Relaxed structures from a DFT study of SiH2(NEt2)2 adsorbed on TiN(111), with a full layer of O in the places of the next N, and H on one O in three

They can include metastable forms and reference structures, such as a clean host or a free molecule. Learned potentials proposed many of the starting structures, and made any amorphous part.

A slab (C8H29N65O42SiTi84), relaxed in r2SCAN+rVV10 with the first 84 atoms held:
229
Lattice="13.6884 0 0 -6.8442 11.8545 0 0 0 34" pbc="T T F"
O 4.563 0 5
O 1.629 0.565 5
O 12.385 1.129 5
O 9.452 1.694 5
O 6.518 2.258 5
O 3.585 2.822 5
O 0.652 3.387 5
O -2.281 3.951 5
O 8.474 4.516 5
O 5.541 5.08 5
O 2.607 5.645 5
O -0.326 6.21 5
O -3.259 6.774 5
O 7.496 7.338 5
O 4.563 7.903 5
O 1.63 8.467 5
O -1.304 9.032 5
O -4.237 9.597 5
O 6.518 10.161 5
O 3.585 10.726 5
O 0.652 11.29 5
Ti 9.126 0 5.95
Ti 6.192 0.565 5.95
Ti 3.259 1.129 5.95
Ti 0.326 1.694 5.95
Ti 11.081 2.258 5.95
Ti 8.148 2.822 5.95
Ti 5.215 3.387 5.95
Ti 2.281 3.951 5.95
Ti -0.652 4.516 5.95
Ti 10.103 5.08 5.95
Ti 7.17 5.645 5.95
Ti 4.237 6.21 5.95
Ti 1.304 6.774 5.95
Ti -1.63 7.338 5.95
Ti -4.563 7.903 5.95
Ti 6.192 8.467 5.95
Ti 3.259 9.032 5.95
Ti 0.326 9.597 5.95
Ti -2.607 10.161 5.95
Ti -5.541 10.726 5.95
Ti 5.215 11.29 5.95
N 0 0 7.17
N 10.755 0.565 7.17
N 7.822 1.129 7.17
N 4.889 1.694 7.17
N 1.956 2.258 7.17
N -0.978 2.822 7.17
N 9.777 3.387 7.17
N 6.844 3.951 7.17
N 3.911 4.516 7.17
N 0.978 5.08 7.17
N -1.956 5.645 7.17
N 8.8 6.21 7.17
N 5.867 6.774 7.17
N 2.933 7.338 7.17
N 0 7.903 7.17
N -2.933 8.467 7.17
N 7.822 9.032 7.17
N 4.889 9.597 7.17
N 1.956 10.161 7.17
N -0.978 10.726 7.17
N -3.911 11.29 7.17
Ti 4.563 0 8.389
Ti 1.629 0.565 8.389
Ti 12.385 1.129 8.389
Ti 9.452 1.694 8.389
Ti 6.518 2.258 8.389
Ti 3.585 2.822 8.389
Ti 0.652 3.387 8.389
Ti -2.281 3.951 8.389
Ti 8.474 4.516 8.389
Ti 5.541 5.08 8.389
Ti 2.607 5.645 8.389
Ti -0.326 6.21 8.389
Ti -3.259 6.774 8.389
Ti 7.496 7.338 8.389
Ti 4.563 7.903 8.389
Ti 1.63 8.467 8.389
Ti -1.304 9.032 8.389
Ti -4.237 9.597 8.389
Ti 6.518 10.161 8.389
Ti 3.585 10.726 8.389
Ti 0.652 11.29 8.389
N 6.202 0.567 9.611
N 3.26 1.126 9.615
N 0.322 1.696 9.615
N 11.082 2.253 9.614
N 8.15 2.823 9.614
N 5.216 3.385 9.61
N 2.285 3.948 9.607
N -0.648 4.511 9.617
N 10.107 5.083 9.617
N 7.172 5.647 9.612
N 4.238 6.206 9.611
N 1.306 6.774 9.613
N -1.622 7.338 9.611
N 9.127 7.898 9.613
N 6.193 8.472 9.611
N 3.268 9.032 9.616
N 0.327 9.595 9.608
N -2.61 10.162 9.613
N -5.535 10.726 9.614
N 5.217 11.285 9.615
N 2.284 11.853 9.612
Ti 10.76 0.56 10.843
Ti 7.839 1.125 10.836
Ti 4.901 1.686 10.829
Ti 1.948 2.254 10.831
Ti -0.986 2.819 10.848
Ti 9.787 3.388 10.844
Ti 6.854 3.949 10.83
Ti 3.912 4.513 10.843
Ti 0.994 5.075 10.839
Ti -1.952 5.644 10.835
Ti 8.79 6.203 10.845
Ti 5.865 6.788 10.839
Ti 2.945 7.341 10.822
Ti -2.932 8.461 10.83
Ti 7.83 9.03 10.838
Ti 1.961 10.159 10.833
Ti -0.975 10.736 10.828
Ti -6.838 11.852 10.838
Ti 0.015 7.901 10.854
Ti 4.89 9.587 10.864
Ti -3.906 11.289 10.855
N 5.541 5.068 12.042
N 1.642 0.552 12.07
N 12.394 1.142 12.073
N 9.437 1.685 12.071
N 6.521 2.255 12.069
N 3.587 2.832 12.057
N 0.662 3.387 12.075
N -2.262 3.939 12.073
N 8.484 4.529 12.068
N 2.601 5.648 12.065
N -0.329 6.217 12.056
N -3.25 6.775 12.076
N 7.515 7.328 12.066
N 4.561 7.903 12.075
N 1.636 8.458 12.057
N -1.3 9.019 12.051
N -4.232 9.608 12.069
N 6.508 10.152 12.072
N 3.597 10.713 12.067
N 0.656 11.295 12.064
N -2.29 11.851 12.063
Ti 6.118 0.534 13.242
Ti 3.281 1.206 13.242
Ti 0.396 1.648 13.246
Ti 8.157 2.904 13.243
Ti -0.623 4.583 13.249
Ti 10.175 5.028 13.243
Ti 7.104 5.619 13.241
Ti 4.262 6.189 13.198
Ti -4.538 7.98 13.246
Ti 6.256 8.404 13.241
Ti 3.209 9.037 13.216
Ti 0.317 9.617 13.243
Ti -2.543 10.112 13.239
Ti 2.333 11.79 13.249
Ti 10.999 2.228 13.255
Ti 5.218 3.377 13.296
Ti 2.278 3.949 13.309
Ti 1.261 6.742 13.255
Ti -1.629 7.339 13.323
Ti -5.619 10.695 13.256
Ti 5.237 11.373 13.254
O 0.01 0.001 14.276
O 10.753 0.551 14.278
O 4.905 1.693 14.269
O 1.964 2.264 14.273
O 9.778 3.389 14.273
O 6.838 3.951 14.279
O 3.927 4.513 14.253
O 0.997 5.075 14.282
O -1.942 5.65 14.273
O 5.862 6.76 14.269
O 0.016 7.915 14.253
O -2.921 8.463 14.273
O 7.827 9.021 14.275
O 1.949 10.141 14.279
O -0.964 10.722 14.27
O 7.825 1.128 14.381
O -0.976 2.817 14.385
O 8.808 6.205 14.382
O 4.898 9.593 14.388
O -3.904 11.287 14.381
O 2.945 7.3 14.58
H 7.821 1.148 15.342
H -0.966 2.82 15.347
H 8.837 6.199 15.343
H -3.9 11.289 15.343
H 4.916 9.6 15.351
H 1.171 8.851 15.649
H 4.8 5.62 15.665
Si 2.972 7.258 16.25
H -1.181 9.251 16.303
H 5.513 3.385 16.393
H 3.173 4.314 16.616
N 4.493 5.91 16.596
H 0.042 7.052 16.552
N 1.451 8.571 16.592
H 5.929 7.407 16.705
H 3.891 8.291 16.803
H 2.737 10.195 16.754
H 2.106 6.251 16.897
H 6.535 5.812 17.094
H 1.07 10.574 17.117
C 3.993 4.665 17.241
C 5.693 6.492 17.25
C 0.26 7.908 17.191
C -0.958 8.809 17.276
C 1.853 9.827 17.275
C 5.049 3.581 17.361
H -1.822 8.216 17.577
H 4.577 2.657 17.696
H -0.832 9.613 18.005
H 5.831 3.839 18.078
H 3.572 4.93 18.214
H 0.547 7.519 18.171
C 5.496 6.771 18.726
C 2.129 9.64 18.754
H 4.62 7.398 18.901
H 2.859 8.847 18.926
H 6.366 7.302 19.114
H 2.536 10.562 19.169
H 5.378 5.856 19.307
H 1.225 9.394 19.312

A slab (C8H29N65O42SiTi84), relaxed in rev-vdW-DF2 with the first 84 atoms held:
229
Lattice="13.7076 0 0 -6.8538 11.8711 0 0 0 34.0476" pbc="T T F"
O 4.569 0 5.007
O 1.631 0.566 5.007
O 12.402 1.131 5.007
O 9.465 1.696 5.007
O 6.527 2.261 5.007
O 3.59 2.826 5.007
O 0.653 3.392 5.007
O -2.284 3.956 5.007
O 8.486 4.522 5.007
O 5.549 5.087 5.007
O 2.611 5.653 5.007
O -0.327 6.219 5.007
O -3.264 6.784 5.007
O 7.506 7.348 5.007
O 4.569 7.914 5.007
O 1.632 8.479 5.007
O -1.306 9.045 5.007
O -4.243 9.61 5.007
O 6.527 10.175 5.007
O 3.59 10.741 5.007
O 0.653 11.306 5.007
Ti 9.139 0 5.958
Ti 6.201 0.566 5.958
Ti 3.264 1.131 5.958
Ti 0.327 1.696 5.958
Ti 11.097 2.261 5.958
Ti 8.159 2.826 5.958
Ti 5.222 3.392 5.958
Ti 2.284 3.956 5.958
Ti -0.653 4.522 5.958
Ti 10.117 5.087 5.958
Ti 7.18 5.653 5.958
Ti 4.243 6.219 5.958
Ti 1.306 6.784 5.958
Ti -1.632 7.348 5.958
Ti -4.569 7.914 5.958
Ti 6.201 8.479 5.958
Ti 3.264 9.045 5.958
Ti 0.327 9.61 5.958
Ti -2.611 10.175 5.958
Ti -5.549 10.741 5.958
Ti 5.222 11.306 5.958
N 0 0 7.18
N 10.77 0.566 7.18
N 7.833 1.131 7.18
N 4.896 1.696 7.18
N 1.959 2.261 7.18
N -0.979 2.826 7.18
N 9.791 3.392 7.18
N 6.854 3.956 7.18
N 3.917 4.522 7.18
N 0.979 5.087 7.18
N -1.959 5.653 7.18
N 8.812 6.219 7.18
N 5.875 6.784 7.18
N 2.937 7.348 7.18
N 0 7.914 7.18
N -2.937 8.479 7.18
N 7.833 9.045 7.18
N 4.896 9.61 7.18
N 1.959 10.175 7.18
N -0.979 10.741 7.18
N -3.917 11.306 7.18
Ti 4.569 0 8.401
Ti 1.631 0.566 8.401
Ti 12.402 1.131 8.401
Ti 9.465 1.696 8.401
Ti 6.527 2.261 8.401
Ti 3.59 2.826 8.401
Ti 0.653 3.392 8.401
Ti -2.284 3.956 8.401
Ti 8.486 4.522 8.401
Ti 5.549 5.087 8.401
Ti 2.611 5.653 8.401
Ti -0.327 6.219 8.401
Ti -3.264 6.784 8.401
Ti 7.506 7.348 8.401
Ti 4.569 7.914 8.401
Ti 1.632 8.479 8.401
Ti -1.306 9.045 8.401
Ti -4.243 9.61 8.401
Ti 6.527 10.175 8.401
Ti 3.59 10.741 8.401
Ti 0.653 11.306 8.401
N 9.138 0.001 9.625
N 6.208 0.565 9.625
N 3.266 1.126 9.626
N 0.325 1.697 9.626
N 11.104 2.262 9.626
N 8.161 2.823 9.625
N 5.221 3.393 9.626
N 2.291 3.957 9.626
N -0.651 4.518 9.626
N 10.116 5.089 9.627
N 7.188 5.653 9.627
N 4.245 6.214 9.625
N 1.304 6.785 9.626
N -1.626 7.349 9.627
N -4.567 7.91 9.626
N 6.201 8.48 9.625
N 3.27 9.045 9.626
N 0.328 9.605 9.626
N -2.612 10.177 9.627
N -5.542 10.74 9.626
N 5.224 11.302 9.626
Ti 10.775 0.563 10.848
Ti 4.902 1.692 10.849
Ti 1.963 2.259 10.848
Ti 9.796 3.39 10.849
Ti 6.861 3.957 10.849
Ti 0.984 5.085 10.849
Ti 5.88 6.781 10.849
Ti 2.941 7.347 10.849
Ti -2.932 8.477 10.85
Ti 7.837 9.043 10.85
Ti 1.964 10.173 10.848
Ti -6.847 11.868 10.85
Ti 7.838 1.13 10.866
Ti -0.974 2.826 10.867
Ti 3.921 4.521 10.866
Ti -1.954 5.651 10.85
Ti 8.818 6.22 10.866
Ti 0.005 7.913 10.867
Ti 4.903 9.607 10.864
Ti -0.976 10.74 10.85
Ti -3.915 11.304 10.864
N 1.646 0.554 12.081
N 12.409 1.14 12.081
N 9.459 1.691 12.076
N 6.54 2.251 12.078
N 3.597 2.836 12.08
N 0.644 3.386 12.082
N -2.272 3.947 12.082
N 8.491 4.527 12.085
N 5.541 5.083 12.08
N 2.624 5.643 12.082
N -0.321 6.229 12.084
N -3.273 6.776 12.083
N 7.52 7.337 12.082
N 4.575 7.925 12.082
N 1.623 8.473 12.081
N -1.293 9.034 12.083
N -4.236 9.621 12.083
N 6.518 10.17 12.082
N 3.601 10.733 12.081
N 0.658 11.314 12.077
N -2.286 11.867 12.083
Ti 6.159 0.546 13.282
Ti 3.286 1.204 13.258
Ti 0.392 1.64 13.264
Ti 11.022 2.233 13.264
Ti 8.171 2.872 13.275
Ti 5.287 3.34 13.26
Ti 2.21 3.929 13.265
Ti -0.634 4.601 13.267
Ti 10.179 5.029 13.266
Ti 7.107 5.621 13.268
Ti 4.262 6.297 13.267
Ti 1.371 6.729 13.267
Ti -1.709 7.321 13.27
Ti -4.551 7.992 13.266
Ti 6.267 8.426 13.264
Ti 3.189 9.019 13.264
Ti 0.343 9.688 13.267
Ti -2.543 10.126 13.266
Ti -5.622 10.712 13.268
Ti 5.237 11.384 13.266
Ti 2.326 11.837 13.267
O 10.776 0.564 14.291
O 4.907 1.696 14.292
O 1.968 2.256 14.296
O 9.798 3.385 14.302
O 6.857 3.955 14.293
O 0.987 5.083 14.297
O -1.954 5.648 14.297
O 5.883 6.78 14.296
O 2.944 7.348 14.296
O -2.931 8.479 14.296
O 7.839 9.041 14.297
O 1.963 10.171 14.29
O -0.974 10.741 14.298
O -6.849 11.868 14.297
O 7.845 1.121 14.414
O -0.973 2.822 14.406
O 3.921 4.519 14.403
O 8.817 6.215 14.408
O 0.005 7.913 14.407
O 4.898 9.607 14.406
O -3.911 11.303 14.41
H -0.963 2.827 15.379
H 3.914 4.505 15.376
H 8.822 6.232 15.381
H 0.006 7.92 15.38
H 4.899 9.598 15.379
H -3.914 11.285 15.383
H 7.891 1.113 15.479
H 2.67 10.967 16.261
H 4.79 0.764 16.39
H 8.437 3.252 16.401
H 10.073 1.593 16.514
H 3.026 2.449 16.468
H 6.75 2.908 16.773
N 8.068 1.299 17.055
C 7.777 2.756 17.133
H 4.545 3.17 17.09
H -0.058 10.88 17.096
H 4.131 11.337 17.213
C 3.034 11.423 17.192
C 9.516 1.028 17.281
C 3.76 2.421 17.287
C 4.376 1.024 17.376
H 3.568 0.292 17.59
Si 6.965 0.208 17.964
H 2.643 10.845 18.043
H 3.245 2.706 18.216
H 9.821 1.417 18.27
N 5.448 0.901 18.367
H 7.673 4.47 18.439
C 7.951 3.406 18.505
H 8.99 3.36 18.861
H 7.305 2.941 19.264
H 0.76 11.736 19.268
C 5.117 1.287 19.739
H 3.05 0.566 19.822
H 4.84 2.357 19.782
H 6.027 1.182 20.349
C 4 0.449 20.362
H -2.587 11.253 20.356
H 3.828 0.759 21.403

A slab (C8H29N65O42SiTi84), relaxed in vdW-DF2 with the first 84 atoms held:
229
Lattice="14.0279 0 0 -7.014 12.1485 0 0 0 34.8432" pbc="T T F"
O 4.676 0 5.124
O 1.669 0.579 5.124
O 12.692 1.157 5.124
O 9.686 1.736 5.124
O 6.68 2.314 5.124
O 3.674 2.892 5.124
O 0.668 3.471 5.124
O -2.338 4.049 5.124
O 8.684 4.628 5.124
O 5.678 5.206 5.124
O 2.672 5.785 5.124
O -0.334 6.364 5.124
O -3.34 6.942 5.124
O 7.682 7.52 5.124
O 4.676 8.099 5.124
O 1.67 8.677 5.124
O -1.336 9.256 5.124
O -4.342 9.835 5.124
O 6.68 10.413 5.124
O 3.674 10.992 5.124
O 0.668 11.57 5.124
Ti 9.352 0 6.098
Ti 6.346 0.579 6.098
Ti 3.34 1.157 6.098
Ti 0.334 1.736 6.098
Ti 11.356 2.314 6.098
Ti 8.35 2.892 6.098
Ti 5.344 3.471 6.098
Ti 2.338 4.049 6.098
Ti -0.668 4.628 6.098
Ti 10.354 5.206 6.098
Ti 7.348 5.785 6.098
Ti 4.342 6.364 6.098
Ti 1.336 6.942 6.098
Ti -1.67 7.52 6.098
Ti -4.676 8.099 6.098
Ti 6.346 8.677 6.098
Ti 3.34 9.256 6.098
Ti 0.334 9.835 6.098
Ti -2.672 10.413 6.098
Ti -5.678 10.992 6.098
Ti 5.344 11.57 6.098
N 0 0 7.348
N 11.022 0.579 7.348
N 8.016 1.157 7.348
N 5.01 1.736 7.348
N 2.005 2.314 7.348
N -1.002 2.892 7.348
N 10.02 3.471 7.348
N 7.014 4.049 7.348
N 4.008 4.628 7.348
N 1.002 5.206 7.348
N -2.004 5.785 7.348
N 9.018 6.364 7.348
N 6.013 6.942 7.348
N 3.006 7.52 7.348
N 0 8.099 7.348
N -3.006 8.677 7.348
N 8.016 9.256 7.348
N 5.01 9.835 7.348
N 2.005 10.413 7.348
N -1.002 10.992 7.348
N -4.008 11.57 7.348
Ti 4.676 0 8.597
Ti 1.669 0.579 8.597
Ti 12.692 1.157 8.597
Ti 9.686 1.736 8.597
Ti 6.68 2.314 8.597
Ti 3.674 2.892 8.597
Ti 0.668 3.471 8.597
Ti -2.338 4.049 8.597
Ti 8.684 4.628 8.597
Ti 5.678 5.206 8.597
Ti 2.672 5.785 8.597
Ti -0.334 6.364 8.597
Ti -3.34 6.942 8.597
Ti 7.682 7.52 8.597
Ti 4.676 8.099 8.597
Ti 1.67 8.677 8.597
Ti -1.336 9.256 8.597
Ti -4.342 9.835 8.597
Ti 6.68 10.413 8.597
Ti 3.674 10.992 8.597
Ti 0.668 11.57 8.597
N 9.351 0.002 9.849
N 6.353 0.579 9.849
N 3.342 1.152 9.85
N 8.352 2.888 9.849
N 5.343 3.474 9.85
N 4.344 6.359 9.85
N -4.674 8.095 9.85
N 6.345 8.679 9.85
N 0.335 9.829 9.85
N -5.672 10.992 9.85
N 0.332 1.738 9.85
N 11.363 2.315 9.851
N 2.345 4.05 9.85
N -0.667 4.623 9.85
N 10.352 5.209 9.851
N 7.356 5.786 9.851
N 1.334 6.944 9.85
N -1.663 7.521 9.851
N 3.347 9.257 9.85
N -2.674 10.415 9.851
N 5.346 11.565 9.85
Ti 11.026 0.576 11.095
Ti 8.021 1.157 11.126
Ti 5.015 1.732 11.094
Ti 2.008 2.312 11.094
Ti -0.998 2.892 11.128
Ti 10.024 3.47 11.096
Ti 7.021 4.049 11.095
Ti 4.012 4.627 11.127
Ti 1.006 5.204 11.095
Ti -2 5.783 11.096
Ti 9.024 6.366 11.127
Ti 6.017 6.94 11.095
Ti 3.01 7.518 11.095
Ti 0.004 8.098 11.128
Ti -3.001 8.675 11.095
Ti 8.02 9.254 11.095
Ti 5.016 9.832 11.126
Ti 2.01 10.411 11.095
Ti -0.999 10.991 11.096
Ti -4.007 11.568 11.125
Ti -7.008 12.146 11.096
N 1.681 0.569 12.364
N 12.697 1.165 12.365
N 9.68 1.732 12.36
N 6.691 2.306 12.36
N 3.679 2.901 12.362
N 0.661 3.466 12.365
N -2.327 4.041 12.366
N 8.689 4.634 12.367
N 5.671 5.203 12.363
N 2.683 5.777 12.365
N -0.329 6.372 12.367
N -3.348 6.936 12.366
N 7.693 7.511 12.365
N 4.681 8.109 12.365
N 1.663 8.672 12.364
N -1.326 9.247 12.365
N -4.336 9.844 12.365
N 6.672 10.408 12.365
N 3.684 10.985 12.364
N 0.672 11.577 12.36
N -2.341 12.144 12.364
Ti 6.282 0.554 13.59
Ti 3.363 1.243 13.57
Ti 0.409 1.672 13.578
Ti 11.268 2.283 13.58
Ti 8.364 2.959 13.585
Ti 5.418 3.411 13.572
Ti 2.251 4.018 13.579
Ti -0.648 4.72 13.581
Ti 10.424 5.14 13.58
Ti 7.261 5.749 13.582
Ti 4.363 6.455 13.581
Ti 1.41 6.88 13.58
Ti -1.76 7.489 13.584
Ti -4.657 8.19 13.579
Ti 6.42 8.616 13.578
Ti 3.251 9.227 13.579
Ti 0.352 9.926 13.581
Ti -2.597 10.355 13.579
Ti -5.766 10.96 13.583
Ti 5.359 11.662 13.581
Ti 2.393 12.103 13.577
O 11.026 0.578 14.604
O 5.019 1.735 14.601
O 2.013 2.309 14.606
O 10.024 3.466 14.612
O 7.016 4.047 14.604
O 1.009 5.203 14.607
O -2 5.781 14.607
O 6.019 6.939 14.606
O 3.012 7.52 14.605
O -3.001 8.677 14.606
O 8.021 9.253 14.607
O 2.008 10.41 14.6
O -0.998 10.992 14.606
O -7.01 12.146 14.608
O 8.021 1.15 14.725
O -0.997 2.889 14.722
O 4.012 4.626 14.718
O 9.022 6.36 14.724
O 0.004 8.099 14.722
O 5.012 9.833 14.723
O -4.003 11.568 14.725
H 8.036 1.145 15.74
H -0.991 2.891 15.692
H 4.011 4.616 15.688
H 9.026 6.37 15.694
H 0.005 8.107 15.693
H 5.013 9.828 15.693
H -4.005 11.555 15.696
H 2.645 11.295 16.694
H 4.851 0.818 16.812
H 3.11 2.549 16.857
H 8.609 3.303 16.865
H 10.219 1.636 17.008
H 6.922 3.002 17.226
H 4.649 3.251 17.413
H -0.153 11.254 17.506
N 8.203 1.359 17.553
C 7.937 2.837 17.591
H 4.107 11.629 17.632
C 3.017 11.722 17.625
C 3.857 2.533 17.654
C 4.443 1.112 17.78
C 9.666 1.063 17.759
H 3.622 0.414 18.011
Si 7.051 0.268 18.4
H 2.632 11.13 18.459
H 3.373 2.859 18.577
H 9.99 1.418 18.747
N 5.524 0.981 18.788
H 7.883 4.594 18.857
C 8.111 3.529 18.959
H 9.133 3.446 19.334
H 7.435 3.115 19.711
H 0.638 11.997 19.693
C 5.184 1.382 20.173
H 4.902 2.443 20.203
H 3.117 0.647 20.276
C 4.062 0.539 20.812
H 6.086 1.287 20.78
H -2.682 11.629 20.817
H 3.896 0.86 21.843

A slab (C8H29N65O42SiTi84), relaxed in rev-vdW-DF2 with the first 84 atoms held:
229
Lattice="13.7076 0 0 -6.8538 11.8711 0 0 0 34.0476" pbc="T T F"
O 4.569 0 5.007
O 1.631 0.566 5.007
O 12.402 1.131 5.007
O 9.465 1.696 5.007
O 6.527 2.261 5.007
O 3.59 2.826 5.007
O 0.653 3.392 5.007
O -2.284 3.956 5.007
O 8.486 4.522 5.007
O 5.549 5.087 5.007
O 2.611 5.653 5.007
O -0.327 6.219 5.007
O -3.264 6.784 5.007
O 7.506 7.348 5.007
O 4.569 7.914 5.007
O 1.632 8.479 5.007
O -1.306 9.045 5.007
O -4.243 9.61 5.007
O 6.527 10.175 5.007
O 3.59 10.741 5.007
O 0.653 11.306 5.007
Ti 9.139 0 5.958
Ti 6.201 0.566 5.958
Ti 3.264 1.131 5.958
Ti 0.327 1.696 5.958
Ti 11.097 2.261 5.958
Ti 8.159 2.826 5.958
Ti 5.222 3.392 5.958
Ti 2.284 3.956 5.958
Ti -0.653 4.522 5.958
Ti 10.117 5.087 5.958
Ti 7.18 5.653 5.958
Ti 4.243 6.219 5.958
Ti 1.306 6.784 5.958
Ti -1.632 7.348 5.958
Ti -4.569 7.914 5.958
Ti 6.201 8.479 5.958
Ti 3.264 9.045 5.958
Ti 0.327 9.61 5.958
Ti -2.611 10.175 5.958
Ti -5.549 10.741 5.958
Ti 5.222 11.306 5.958
N 0 0 7.18
N 10.77 0.566 7.18
N 7.833 1.131 7.18
N 4.896 1.696 7.18
N 1.959 2.261 7.18
N -0.979 2.826 7.18
N 9.791 3.392 7.18
N 6.854 3.956 7.18
N 3.917 4.522 7.18
N 0.979 5.087 7.18
N -1.959 5.653 7.18
N 8.812 6.219 7.18
N 5.875 6.784 7.18
N 2.937 7.348 7.18
N 0 7.914 7.18
N -2.937 8.479 7.18
N 7.833 9.045 7.18
N 4.896 9.61 7.18
N 1.959 10.175 7.18
N -0.979 10.741 7.18
N -3.917 11.306 7.18
Ti 4.569 0 8.401
Ti 1.631 0.566 8.401
Ti 12.402 1.131 8.401
Ti 9.465 1.696 8.401
Ti 6.527 2.261 8.401
Ti 3.59 2.826 8.401
Ti 0.653 3.392 8.401
Ti -2.284 3.956 8.401
Ti 8.486 4.522 8.401
Ti 5.549 5.087 8.401
Ti 2.611 5.653 8.401
Ti -0.327 6.219 8.401
Ti -3.264 6.784 8.401
Ti 7.506 7.348 8.401
Ti 4.569 7.914 8.401
Ti 1.632 8.479 8.401
Ti -1.306 9.045 8.401
Ti -4.243 9.61 8.401
Ti 6.527 10.175 8.401
Ti 3.59 10.741 8.401
Ti 0.653 11.306 8.401
N 6.21 0.568 9.625
N 3.265 1.128 9.629
N 0.323 1.697 9.628
N 11.098 2.257 9.627
N 8.161 2.826 9.627
N 5.223 3.391 9.624
N 2.289 3.954 9.622
N -0.648 4.517 9.63
N 10.12 5.09 9.628
N 7.181 5.655 9.626
N 4.244 6.215 9.625
N 1.308 6.783 9.626
N -1.625 7.349 9.624
N 9.138 7.909 9.625
N 6.202 8.483 9.625
N 3.272 9.044 9.63
N 0.328 9.608 9.621
N -2.613 10.177 9.626
N -5.542 10.741 9.627
N 5.224 11.301 9.628
N 2.287 11.869 9.626
Ti 4.907 1.69 10.846
Ti 1.952 2.258 10.847
Ti 6.862 3.953 10.845
Ti -1.955 5.651 10.848
Ti 2.95 7.351 10.841
Ti -2.938 8.474 10.842
Ti 1.962 10.173 10.848
Ti -0.976 10.75 10.843
Ti 10.774 0.562 10.856
Ti 7.849 1.126 10.852
Ti -0.986 2.822 10.861
Ti 9.799 3.392 10.858
Ti 3.916 4.521 10.861
Ti 0.995 5.082 10.855
Ti 8.806 6.213 10.86
Ti 5.873 6.797 10.854
Ti 0.014 7.914 10.866
Ti 7.84 9.043 10.853
Ti 4.898 9.599 10.877
Ti -3.912 11.306 10.87
Ti -6.848 11.868 10.854
N 1.645 0.554 12.085
N 12.411 1.144 12.087
N 9.451 1.686 12.085
N 6.528 2.26 12.085
N 3.593 2.837 12.075
N 0.663 3.392 12.09
N -2.265 3.944 12.086
N 8.497 4.533 12.079
N 5.547 5.076 12.061
N 2.606 5.653 12.08
N -0.328 6.224 12.067
N -3.257 6.783 12.087
N 7.524 7.341 12.079
N 4.568 7.912 12.094
N 1.636 8.471 12.07
N -1.301 9.035 12.064
N -4.237 9.622 12.084
N 6.517 10.167 12.086
N 3.601 10.726 12.082
N 0.656 11.313 12.079
N -2.293 11.868 12.079
Ti 7.122 5.625 13.25
Ti 4.262 6.192 13.227
Ti 3.21 9.049 13.237
Ti 6.129 0.536 13.26
Ti 3.284 1.208 13.262
Ti 0.396 1.651 13.262
Ti 11.016 2.23 13.271
Ti 8.171 2.905 13.257
Ti 5.222 3.385 13.325
Ti 2.283 3.958 13.331
Ti -0.625 4.59 13.266
Ti 10.189 5.035 13.26
Ti 1.27 6.751 13.262
Ti -1.64 7.345 13.32
Ti -4.545 7.99 13.262
Ti 6.266 8.422 13.259
Ti 0.326 9.635 13.263
Ti -2.544 10.126 13.259
Ti -5.625 10.711 13.273
Ti 5.245 11.388 13.269
Ti 2.336 11.806 13.267
O 0.009 0.001 14.301
O 10.769 0.552 14.302
O 4.911 1.695 14.297
O 1.966 2.265 14.299
O 9.793 3.393 14.297
O 6.854 3.958 14.298
O 3.931 4.527 14.289
O 0.991 5.088 14.308
O -1.945 5.657 14.298
O 5.883 6.766 14.297
O 0.005 7.923 14.271
O -2.926 8.476 14.297
O 7.839 9.034 14.303
O 1.956 10.154 14.305
O -0.967 10.735 14.297
O 7.837 1.129 14.407
O -0.977 2.822 14.409
O 8.822 6.213 14.406
O 4.899 9.61 14.411
O -3.909 11.303 14.407
O 2.938 7.323 14.606
H 7.832 1.147 15.379
H -0.967 2.819 15.381
H 8.85 6.204 15.377
H 4.867 9.652 15.384
H -3.905 11.307 15.379
H 0.82 8.48 15.687
H 5.107 6.096 15.754
Si 2.931 7.301 16.293
H -1.56 8.492 16.426
H 6.169 3.923 16.491
H 3.684 4.417 16.608
H 0.077 6.571 16.647
N 1.198 8.327 16.647
N 4.684 6.239 16.694
H 2.174 10.168 16.734
H 3.665 8.499 16.822
H 2.249 6.13 16.904
H 5.824 7.981 16.895
H 0.453 10.255 17.099
C 4.399 4.901 17.287
H 6.688 6.51 17.33
C 0.157 7.464 17.285
C 1.366 9.665 17.282
C 5.63 4.018 17.446
C 5.716 7.023 17.427
C -1.208 8.131 17.403
H 5.311 3.011 17.752
H -1.936 7.39 17.765
H -1.206 8.972 18.112
H 6.326 4.395 18.211
H 3.887 5.055 18.25
H 0.532 7.13 18.265
C 1.676 9.594 18.769
C 5.386 7.254 18.893
H 4.402 7.729 19.017
H 2.571 8.986 18.967
H 1.874 10.607 19.149
H 6.137 7.921 19.339
H 0.844 9.176 19.352
H 5.386 6.319 19.469
